Relaxed surfaces of Ga9Zn3O16 (P-4m2)

Miller indices refer to the conventional cell with roughly a = 5.9 Å, c = 8.4 Å. A slab's termination, or an adsorbate's site, needn't be the most stable one. Unless it was free, the lattice is the bulk crystal's, which may come from another functional.

A (001) slab (18 Ga, 32 O and 6 Zn atoms), relaxed in r2SCAN with the first 25 atoms held:
56
Lattice="5.9143 0 0 0 5.9143 0 0 0 29.6854" pbc="T T F"
Ga 1.478 0 11.223
Ga 4.437 0 11.223
O 0 1.337 11.305
O 0 4.577 11.305
Zn 2.957 2.957 12.256
O 1.337 0 13.207
O 4.577 0 13.207
Ga 0 1.478 13.29
Ga 0 4.437 13.29
O 1.33 2.957 13.426
O 4.585 2.957 13.426
Zn 2.957 0 14.343
O 0 1.575 15.343
O 0 4.339 15.343
Ga 1.497 2.957 15.398
Ga 4.417 2.957 15.398
O 2.957 1.613 15.499
O 2.957 4.301 15.499
Ga 0 0 16.443
O 1.613 2.957 17.386
O 4.301 2.957 17.386
O 1.575 0 17.542
O 4.339 0 17.542
Ga 2.957 1.497 17.487
Ga 2.957 4.417 17.487
O 0 1.66 7.124
O 0 4.254 7.124
O 2.957 1.684 7.197
Ga 1.475 2.957 7.242
Ga 4.44 2.957 7.242
O 2.957 4.23 7.197
Ga 0 0 7.988
Ga 2.957 1.475 9.108
Ga 2.957 4.44 9.108
O 1.549 0 9.19
O 4.366 0 9.19
O 1.633 2.957 9.189
O 4.282 2.957 9.189
Zn 0 2.957 10.204
O 2.957 1.312 11.126
O 2.957 4.603 11.126
Zn 0 2.957 18.563
O 2.957 1.332 19.438
O 2.957 4.582 19.438
Ga 1.493 0 19.63
Ga 4.421 0 19.63
O 0 1.313 19.585
O 0 4.602 19.585
Zn 2.957 2.957 20.785
O 1.291 0 21.584
O 4.623 0 21.584
Ga 0 1.549 21.557
Ga 0 4.365 21.557
O 1.273 2.957 21.712
O 4.642 2.957 21.712
Zn 2.957 0 22.879

A (101) slab (27 Ga, 48 O and 9 Zn atoms), relaxed in r2SCAN with the first 34 atoms held:
84
Lattice="5.9143 0 0 0 10.251 0 0 0 28.4237" pbc="T T F"
Ga 0 3.426 11.18
Zn 2.957 8.552 11.18
Ga 2.957 1.71 11.801
Ga 0 6.854 11.792
Zn 0 0.005 12.384
Zn 2.957 5.142 12.392
O 2.957 3.267 13.042
O 1.337 6.069 13.047
O 4.577 6.069 13.047
O 1.613 0.949 13.051
O 4.301 0.949 13.051
O 0 3.416 13.101
O 0 8.394 13.052
O 2.957 8.569 13.184
Ga 2.957 0.025 14.185
Ga 1.497 2.573 14.198
Ga 4.417 2.573 14.198
Ga 0 5.149 14.206
Ga 1.478 7.69 14.192
Ga 4.437 7.69 14.192
O 2.957 1.716 15.238
O 0 6.851 15.236
O 1.33 4.184 15.336
O 4.585 4.184 15.336
O 0 1.821 15.359
O 2.957 7.034 15.357
O 1.575 9.367 15.376
O 4.339 9.367 15.376
Ga 0 0.014 16.011
Zn 2.957 5.14 16.011
Ga 0 3.442 16.623
Ga 2.957 8.548 16.631
Zn 2.957 1.729 17.222
Zn 0 6.844 17.215
Ga 2.957 5.105 7
Zn 0 3.404 7.965
Zn 2.957 8.547 7.964
O 1.623 4.364 8.206
O 4.292 4.364 8.206
O 2.957 6.644 8.179
O 1.392 9.41 8.327
O 4.522 9.41 8.327
O 0 1.647 8.417
O 2.957 1.753 8.508
O 0 6.779 8.451
Ga 1.469 0.787 9.264
Ga 4.445 0.787 9.264
Ga 0 8.554 9.258
Ga 2.957 3.397 9.416
Ga 1.468 6.019 9.38
Ga 4.446 6.019 9.38
O 2.957 5.137 10.388
O 0 10.241 10.434
O 2.957 0.204 10.603
O 0 5.183 10.587
O 1.36 7.559 10.591
O 4.554 7.559 10.591
O 1.578 2.614 10.657
O 4.336 2.614 10.657
O 1.334 2.624 17.792
O 4.58 2.624 17.792
O 0 4.986 17.822
O 1.596 7.803 17.815
O 4.319 7.803 17.815
O 2.957 10.119 17.807
O 0 10.241 17.866
O 2.957 5.178 17.985
Ga 0 1.78 19.002
Ga 1.52 9.393 19.013
Ga 4.394 9.393 19.013
Ga 1.487 4.277 19.1
Ga 4.428 4.277 19.1
Ga 2.957 6.842 19.087
O 0 3.422 19.966
O 2.957 3.526 20.027
O 2.957 8.56 19.961
O 1.32 0.756 20.087
O 4.594 0.756 20.087
O 1.526 5.992 20.076
O 4.388 5.992 20.076
O 0 8.664 20.1
Ga 0 6.856 20.232
Zn 2.957 1.716 20.318
Ga 0 0.124 21.577
